Relaxed structures from a DFT study of C at the coincidence interface of Ir(111) with O-terminated α-quartz SiO2(0001)

They can include metastable forms and reference structures, such as a clean host or a free molecule. Learned potentials proposed many of the starting structures, and made any amorphous part.

A slab (CIr77O48Si20), relaxed in r2SCAN with the first 25 atoms held:
146
Lattice="9.5154 2.3545 0 -6.7967 7.0634 0 0 0 35.48" pbc="T T F"
Si 3.661 5.939 15.06
Si 1.976 1.242 15.155
Si 6.921 3.018 15.202
Si -1.114 5.531 15.216
O 3.867 4.544 15.885
O -5.101 6.904 15.916
O 6.925 4.425 15.984
O 2.847 6.952 16.038
O -1.066 4.178 16.082
O 1.692 2.418 16.311
O -1.355 6.789 16.251
O 6.952 1.861 16.377
Ir 4.201 4.455 17.87
Ir -5.232 6.776 17.913
Ir 0.219 2.044 17.989
Ir 2.89 2.078 17.992
Ir 5.61 2.068 18.002
Ir 8.272 2.054 17.991
Ir -3.903 4.432 18.013
Ir -1.19 4.361 18.028
Ir 1.52 4.444 18.036
Ir 6.935 4.45 17.953
Ir -2.529 6.747 17.958
Ir 0.112 6.715 18.015
Ir 2.864 6.812 17.964
C 6.506 5.078 5.644
O -0.451 0.884 6.426
O 0.829 6.44 6.401
O 3.847 2.727 6.578
O -3.182 3.368 6.562
O -4.985 5.519 6.702
O 0.18 7.59 7.334
O 3.376 3.883 7.596
Si 0.03 0.638 7.846
O -5.629 6.18 7.971
Si 0.752 6.225 8.001
Si 4.349 2.686 8.119
Si -4.333 5.082 8.142
O 5.866 2.998 8.494
O 1.126 1.604 8.579
O -2.878 5.514 8.601
O -0.286 5.195 8.65
O 2.047 6.268 8.924
O 4.681 6.16 8.955
O 8.476 2.659 9.056
O 3.714 1.621 9.161
Si 6.977 2.676 9.634
Si -1.602 5.139 9.57
Si 2.206 1.381 9.735
Si 3.327 6.027 9.854
O -1.737 3.653 10.158
O -0.159 8.285 10.245
O -4.702 6.938 10.349
O 3.301 4.574 10.535
O 6.748 3.75 10.839
O -1.495 6.151 10.819
O 1.919 2.387 10.956
O 3.395 7.171 10.979
Si -2.186 2.778 11.441
Si -0.726 7.419 11.477
Si -5.503 6.188 11.552
Si 2.515 3.697 11.661
O 0.063 0.015 12.072
O -3.257 3.622 12.313
O 1.262 4.512 12.268
O 0.574 7.005 12.349
O -0.965 2.413 12.432
O -1.809 8.183 12.389
O -4.452 5.912 12.74
O 3.568 3.291 12.801
Si -0.319 1.135 13.168
Si 1.235 5.821 13.227
Si -3.557 4.758 13.44
Si 4.413 2.123 13.519
O 2.778 5.993 13.688
O 1.016 1.613 13.921
O -2.21 5.439 14.024
O 8.204 2.83 14.248
O 5.634 2.811 14.282
O 0.343 5.683 14.549
O 3.487 1.337 14.585
O 5.14 6.466 14.662
Ir -1.187 1.298 20.097
Ir 4.239 1.306 20.115
Ir 5.586 3.658 20.106
Ir -3.91 6.011 20.123
Ir 1.524 6.015 20.111
Ir 4.232 6.014 20.141
Ir 2.893 8.374 20.095
Ir 1.533 1.281 20.172
Ir -2.57 3.628 20.16
Ir 0.168 3.637 20.18
Ir 2.902 3.655 20.16
Ir -1.205 5.981 20.189
Ir 0.159 8.354 20.215
Ir -1.199 2.848 22.347
Ir 0.165 0.499 22.351
Ir 6.962 2.85 22.38
Ir 1.53 2.85 22.386
Ir 4.24 2.85 22.352
Ir -2.55 5.209 22.383
Ir 0.163 5.202 22.363
Ir 2.889 5.209 22.36
Ir 5.59 5.197 22.384
Ir -3.918 7.554 22.355
Ir -1.192 7.564 22.392
Ir 1.527 7.557 22.355
Ir 4.241 7.562 22.391
Ir 0.17 2.071 24.595
Ir 2.878 2.069 24.602
Ir 5.597 2.07 24.605
Ir 8.322 2.075 24.597
Ir -3.917 4.421 24.614
Ir -1.197 4.42 24.597
Ir 1.526 4.415 24.596
Ir 4.243 4.419 24.597
Ir 6.965 4.42 24.597
Ir -5.275 6.775 24.591
Ir -2.559 6.779 24.6
Ir 0.168 6.774 24.598
Ir 2.881 6.772 24.594
Ir -1.166 1.304 26.805
Ir 4.213 1.297 26.804
Ir -2.553 3.644 26.79
Ir 5.603 3.64 26.789
Ir -3.92 5.995 26.797
Ir -1.194 5.995 26.785
Ir 1.527 5.961 26.798
Ir 4.239 5.987 26.804
Ir 0.167 8.347 26.812
Ir 2.883 8.346 26.781
Ir 1.517 1.322 26.864
Ir 0.2 3.627 26.851
Ir 2.853 3.613 26.865
Ir 0.134 0.464 28.943
Ir 4.292 2.844 28.943
Ir -1.236 2.857 28.947
Ir 0.15 5.248 28.942
Ir 6.954 2.877 28.979
Ir -2.536 5.226 28.968
Ir 2.907 5.243 28.954
Ir 5.611 5.188 28.969
Ir -3.895 7.522 28.951
Ir -1.208 7.541 28.977
Ir 1.548 7.559 28.977
Ir 4.221 7.567 28.972

A slab (Ir78O48Si20), relaxed in r2SCAN with the first 25 atoms held:
146
Lattice="9.5154 2.3545 0 -6.7967 7.0634 0 0 0 35.48" pbc="T T F"
Si 3.661 5.939 15.06
Si 1.976 1.242 15.155
Si 6.921 3.018 15.202
Si -1.114 5.531 15.216
O 3.867 4.544 15.885
O -5.101 6.904 15.916
O 6.925 4.425 15.984
O 2.847 6.952 16.038
O -1.066 4.178 16.082
O 1.692 2.418 16.311
O -1.355 6.789 16.251
O 6.952 1.861 16.377
Ir 4.201 4.455 17.87
Ir -5.232 6.776 17.913
Ir 0.219 2.044 17.989
Ir 2.89 2.078 17.992
Ir 5.61 2.068 18.002
Ir 8.272 2.054 17.991
Ir -3.903 4.432 18.013
Ir -1.19 4.361 18.028
Ir 1.52 4.444 18.036
Ir 6.935 4.45 17.953
Ir -2.529 6.747 17.958
Ir 0.112 6.715 18.015
Ir 2.864 6.812 17.964
O -0.702 1.058 6.438
O -3.759 4.171 6.448
O 1.086 6.267 6.438
O 3.595 3.043 6.599
O 0.357 7.404 7.211
O 3.061 4.009 7.722
O -4.887 6.255 7.663
O 3.252 8.507 7.817
Si -0.195 0.664 7.86
Si -4.025 4.78 7.861
Si 0.883 6.092 8.047
Si 4.123 2.827 8.128
O 5.628 3.122 8.539
O 0.945 1.579 8.571
O -0.174 5.083 8.67
O -2.759 5.376 8.691
O 4.686 6.195 8.924
O 3.555 1.631 9.036
O 8.199 2.803 9.024
O 2.035 6.313 9.105
Si -1.493 5.042 9.604
Si 2.079 1.375 9.677
Si 6.742 2.772 9.667
Si 3.418 6.059 9.882
O -1.59 3.566 10.241
O -0.319 8.357 10.253
O -4.745 6.979 10.371
O 3.37 4.577 10.541
O -1.373 6.074 10.85
O 1.859 2.443 10.87
O 6.581 3.809 10.91
O 3.486 7.138 11.072
Si -2.22 2.783 11.493
Si -0.719 7.404 11.484
Si 2.519 3.7 11.612
Si -5.494 6.209 11.57
O -6.763 7.067 12.082
O 1.283 4.531 12.247
O -3.268 3.712 12.303
O 0.622 7.055 12.336
O -1.067 2.363 12.543
O -1.809 8.098 12.454
O 3.543 3.224 12.765
O -4.462 5.998 12.801
Si -0.336 1.096 13.199
Si 1.241 5.837 13.2
Si 4.413 2.102 13.516
Si -3.579 4.811 13.451
O 2.776 5.984 13.704
O 1.009 1.599 13.928
O -2.234 5.464 14.062
O 5.639 2.824 14.269
O 8.236 2.772 14.317
O 0.328 5.688 14.52
O 3.497 1.36 14.63
O 5.136 6.479 14.674
Ir -1.188 1.298 20.098
Ir 4.238 1.304 20.117
Ir 5.588 3.658 20.107
Ir -3.915 6.014 20.117
Ir 1.525 6.014 20.111
Ir 4.23 6.008 20.134
Ir 2.893 8.371 20.096
Ir 1.532 1.28 20.175
Ir -2.567 3.63 20.155
Ir 0.166 3.638 20.182
Ir 2.902 3.655 20.163
Ir -1.207 5.981 20.189
Ir 0.159 8.353 20.214
Ir 0.164 0.497 22.355
Ir -1.202 2.848 22.352
Ir 1.528 2.85 22.382
Ir 6.96 2.848 22.384
Ir 4.241 2.85 22.355
Ir -2.561 5.212 22.375
Ir 0.16 5.202 22.366
Ir 2.889 5.209 22.366
Ir 5.596 5.2 22.375
Ir -3.919 7.552 22.36
Ir -1.192 7.562 22.394
Ir 1.526 7.556 22.358
Ir 4.24 7.553 22.383
Ir 0.165 2.065 24.597
Ir 2.884 2.067 24.604
Ir 5.6 2.067 24.607
Ir 8.319 2.071 24.6
Ir -3.917 4.419 24.602
Ir -1.198 4.418 24.601
Ir 1.523 4.419 24.598
Ir 4.242 4.419 24.601
Ir 6.96 4.42 24.597
Ir -5.275 6.773 24.594
Ir -2.558 6.774 24.601
Ir 0.166 6.776 24.6
Ir 2.883 6.775 24.595
Ir -1.197 1.284 26.803
Ir 1.524 1.282 26.811
Ir 4.242 1.28 26.801
Ir -2.558 3.641 26.805
Ir 0.164 3.636 26.804
Ir 2.882 3.637 26.813
Ir 5.599 3.638 26.806
Ir -3.918 5.99 26.811
Ir -1.193 5.992 26.807
Ir 1.525 5.994 26.795
Ir 4.239 5.99 26.821
Ir 0.165 8.346 26.823
Ir 2.882 8.349 26.8
Ir 0.164 0.5 28.976
Ir -1.195 2.849 28.975
Ir 1.523 2.857 28.983
Ir 4.244 2.85 28.975
Ir 6.959 2.857 28.981
Ir -2.553 5.214 28.978
Ir 0.166 5.204 28.975
Ir 2.878 5.206 28.98
Ir 5.609 5.207 28.98
Ir -3.912 7.562 28.978
Ir -1.196 7.557 28.979
Ir 1.528 7.562 28.977
Ir 4.238 7.559 28.982

A slab (CIr78O48Si20), relaxed in r2SCAN with the first 25 atoms held:
147
Lattice="9.5154 2.3545 0 -6.7967 7.0634 0 0 0 35.48" pbc="T T F"
Si 3.661 5.939 15.06
Si 1.976 1.242 15.155
Si 6.921 3.018 15.202
Si -1.114 5.531 15.216
O 3.867 4.544 15.885
O -5.101 6.904 15.916
O 6.925 4.425 15.984
O 2.847 6.952 16.038
O -1.066 4.178 16.082
O 1.692 2.418 16.311
O -1.355 6.789 16.251
O 6.952 1.861 16.377
Ir 4.201 4.455 17.87
Ir -5.232 6.776 17.913
Ir 0.219 2.044 17.989
Ir 2.89 2.078 17.992
Ir 5.61 2.068 18.002
Ir 8.272 2.054 17.991
Ir -3.903 4.432 18.013
Ir -1.19 4.361 18.028
Ir 1.52 4.444 18.036
Ir 6.935 4.45 17.953
Ir -2.529 6.747 17.958
Ir 0.112 6.715 18.015
Ir 2.864 6.812 17.964
O 0.188 0.085 5.845
O 1.546 0.465 5.797
O 1.15 5.964 6.341
O 4.045 2.283 6.414
O -3.338 3.598 6.817
O 3.424 3.555 7.123
Si -5.823 6.951 7.359
O -4.928 5.657 7.635
Si 1.296 6.201 7.866
Si 4.394 2.563 7.976
Si -3.738 4.582 7.981
O 1.184 7.934 8.183
O 1.353 1.175 8.299
C 1.983 8.912 8.288
O 5.832 3.046 8.46
O -2.479 5.461 8.559
O 2.694 5.91 8.618
O 0.15 5.605 8.853
O 8.349 2.839 9.021
O 3.802 1.616 9.129
O 5.211 6.105 9.297
Si 2.269 1.33 9.609
Si -1.248 5.281 9.57
Si 6.814 2.874 9.719
Si 3.711 5.986 9.851
O -1.266 3.809 10.261
O -4.59 7.035 10.471
O -0.223 8.595 10.525
O 1.855 2.561 10.573
O 6.762 4.085 10.74
O 3.523 4.626 10.705
O -1.409 6.286 10.833
O 3.403 7.259 10.819
Si -2.027 3 11.421
Si 2.538 3.661 11.544
Si -5.505 6.221 11.523
Si -0.642 7.469 11.584
O 0.029 0.052 12.006
O -3.139 3.841 12.239
O 1.301 4.448 12.236
O 0.726 6.995 12.308
O -0.983 2.436 12.521
O 3.481 3.012 12.68
O -1.679 8.026 12.67
O -4.578 5.925 12.815
Si -0.331 1.119 13.16
Si 1.266 5.757 13.184
Si -3.579 4.823 13.444
Si 4.422 2.08 13.578
O 2.792 5.915 13.697
O 1.024 1.563 13.911
O -2.278 5.511 14.103
O 8.199 2.796 14.249
O 5.595 2.907 14.305
O 0.314 5.646 14.481
O 5.147 6.426 14.636
O 3.511 1.363 14.702
Ir -1.188 1.298 20.098
Ir 4.238 1.305 20.116
Ir 5.588 3.658 20.107
Ir -3.915 6.014 20.117
Ir 1.524 6.014 20.111
Ir 4.231 6.008 20.134
Ir 2.893 8.371 20.095
Ir 1.532 1.28 20.175
Ir -2.567 3.63 20.155
Ir 0.165 3.638 20.182
Ir 2.902 3.655 20.163
Ir -1.208 5.981 20.189
Ir 0.158 8.353 20.215
Ir 0.164 0.497 22.354
Ir -1.202 2.848 22.352
Ir 1.528 2.85 22.383
Ir 6.959 2.848 22.384
Ir 4.24 2.85 22.355
Ir -2.561 5.212 22.375
Ir 0.16 5.202 22.366
Ir 2.889 5.209 22.366
Ir 5.596 5.201 22.375
Ir -3.919 7.552 22.36
Ir -1.192 7.562 22.394
Ir 1.526 7.557 22.358
Ir 4.24 7.553 22.382
Ir 0.165 2.066 24.597
Ir 2.883 2.067 24.604
Ir 5.6 2.068 24.607
Ir 8.319 2.071 24.6
Ir -3.918 4.419 24.602
Ir -1.198 4.418 24.601
Ir 1.523 4.42 24.598
Ir 4.241 4.419 24.601
Ir 6.96 4.42 24.597
Ir -5.275 6.774 24.594
Ir -2.559 6.774 24.601
Ir 0.165 6.776 24.6
Ir 2.882 6.775 24.595
Ir -1.197 1.284 26.803
Ir 1.523 1.282 26.811
Ir 4.242 1.28 26.801
Ir -2.558 3.641 26.805
Ir 0.163 3.636 26.804
Ir 2.881 3.637 26.813
Ir 5.599 3.638 26.806
Ir -3.919 5.99 26.811
Ir -1.193 5.992 26.807
Ir 1.524 5.995 26.795
Ir 4.239 5.99 26.821
Ir 0.165 8.347 26.823
Ir 2.881 8.349 26.8
Ir 0.163 0.5 28.976
Ir -1.196 2.849 28.975
Ir 1.523 2.857 28.982
Ir 4.243 2.85 28.975
Ir 6.958 2.858 28.981
Ir -2.554 5.214 28.978
Ir 0.166 5.204 28.975
Ir 2.877 5.206 28.98
Ir 5.608 5.207 28.98
Ir -3.913 7.562 28.978
Ir -1.197 7.557 28.979
Ir 1.528 7.562 28.977
Ir 4.238 7.559 28.982

A slab (Ir78O48Si20), relaxed in r2SCAN with the first 25 atoms held:
146
Lattice="9.5154 2.3545 0 -6.7967 7.0634 0 0 0 35.48" pbc="T T F"
Si 3.661 5.939 15.06
Si 1.976 1.242 15.155
Si 6.921 3.018 15.202
Si -1.114 5.531 15.216
O 3.867 4.544 15.885
O -5.101 6.904 15.916
O 6.925 4.425 15.984
O 2.847 6.952 16.038
O -1.066 4.178 16.082
O 1.692 2.418 16.311
O -1.355 6.789 16.251
O 6.952 1.861 16.377
Ir 4.201 4.455 17.87
Ir -5.232 6.776 17.913
Ir 0.219 2.044 17.989
Ir 2.89 2.078 17.992
Ir 5.61 2.068 18.002
Ir 8.272 2.054 17.991
Ir -3.903 4.432 18.013
Ir -1.19 4.361 18.028
Ir 1.52 4.444 18.036
Ir 6.935 4.45 17.953
Ir -2.529 6.747 17.958
Ir 0.112 6.715 18.015
Ir 2.864 6.812 17.964
O 0.941 0.537 5.622
O 2.456 9.309 6.291
O 3.901 2.557 6.457
O 0.696 6.092 6.607
O -3.352 3.697 6.747
Si -5.684 7.099 7.182
O 3.295 3.717 7.315
O -4.784 5.856 7.529
Si -3.741 4.644 7.949
Si 4.298 2.647 8.039
Si 1.027 6.494 8.091
O 0.653 8.149 8.077
O 1.17 1.165 8.324
O 5.718 3.097 8.571
O -2.472 5.424 8.624
O 2.537 6.369 8.65
O 3.665 1.549 9.027
O 1.346 9.071 9.031
O 0.123 5.673 9.179
O 5.071 6.156 9.178
Si 2.172 1.264 9.601
Si 6.757 2.62 9.716
Si -1.322 5.225 9.72
Si 3.595 6.042 9.803
O -1.303 3.705 10.274
O 3.348 4.567 10.45
O -4.674 6.936 10.402
O 1.793 2.457 10.618
O -0.666 8.498 10.584
O 6.983 3.849 10.719
O 3.454 7.111 11.011
O -1.609 6.117 11.052
Si -2.017 2.847 11.425
Si 2.533 3.615 11.479
Si -5.49 6.15 11.554
Si -0.783 7.346 11.678
O -6.748 7.037 12.059
O -3.169 3.667 12.238
O 0.682 6.91 12.233
O 1.351 4.384 12.275
O 3.604 2.987 12.527
O -0.964 2.389 12.561
O -4.47 5.909 12.785
O -1.659 7.896 12.898
Si -0.318 1.066 13.182
Si 1.265 5.73 13.171
Si -3.547 4.735 13.407
Si 4.441 2.097 13.579
O 2.781 5.923 13.704
O 1.043 1.536 13.901
O -2.249 5.408 14.085
O 8.22 2.761 14.288
O 5.611 2.959 14.277
O 0.316 5.655 14.479
O 5.143 6.409 14.622
O 3.499 1.476 14.731
Ir -1.188 1.298 20.098
Ir 4.238 1.304 20.117
Ir 5.589 3.658 20.107
Ir -3.914 6.014 20.117
Ir 1.525 6.014 20.111
Ir 4.231 6.008 20.133
Ir 2.893 8.371 20.096
Ir 1.533 1.28 20.174
Ir -2.566 3.63 20.155
Ir 0.166 3.638 20.181
Ir 2.903 3.655 20.162
Ir -1.207 5.981 20.189
Ir 0.159 8.353 20.215
Ir 0.165 0.496 22.354
Ir -1.201 2.847 22.352
Ir 1.53 2.849 22.382
Ir 4.242 2.85 22.355
Ir 6.961 2.848 22.384
Ir -2.56 5.212 22.375
Ir 0.161 5.202 22.366
Ir 2.89 5.209 22.365
Ir 5.597 5.2 22.375
Ir -3.918 7.552 22.36
Ir -1.191 7.562 22.394
Ir 1.527 7.556 22.358
Ir 4.241 7.552 22.382
Ir 0.167 2.065 24.597
Ir 2.885 2.066 24.604
Ir 5.602 2.067 24.607
Ir 8.321 2.071 24.6
Ir -3.916 4.419 24.602
Ir -1.196 4.417 24.601
Ir 1.525 4.419 24.597
Ir 4.243 4.418 24.601
Ir 6.962 4.42 24.597
Ir -5.273 6.773 24.594
Ir -2.557 6.773 24.601
Ir 0.167 6.775 24.6
Ir 2.884 6.775 24.595
Ir -1.195 1.284 26.803
Ir 1.526 1.282 26.811
Ir 4.244 1.28 26.801
Ir -2.556 3.64 26.805
Ir 0.166 3.635 26.804
Ir 2.883 3.636 26.812
Ir 5.601 3.638 26.806
Ir -3.916 5.989 26.811
Ir -1.191 5.991 26.806
Ir 1.527 5.994 26.795
Ir 4.241 5.99 26.821
Ir 0.167 8.346 26.823
Ir 2.884 8.348 26.8
Ir 0.166 0.499 28.976
Ir -1.193 2.848 28.975
Ir 4.246 2.85 28.975
Ir 1.525 2.857 28.982
Ir 6.961 2.857 28.981
Ir -2.551 5.213 28.978
Ir 0.168 5.203 28.975
Ir 2.88 5.205 28.98
Ir 5.611 5.207 28.98
Ir -3.91 7.561 28.978
Ir -1.194 7.556 28.979
Ir 1.53 7.562 28.977
Ir 4.24 7.559 28.982
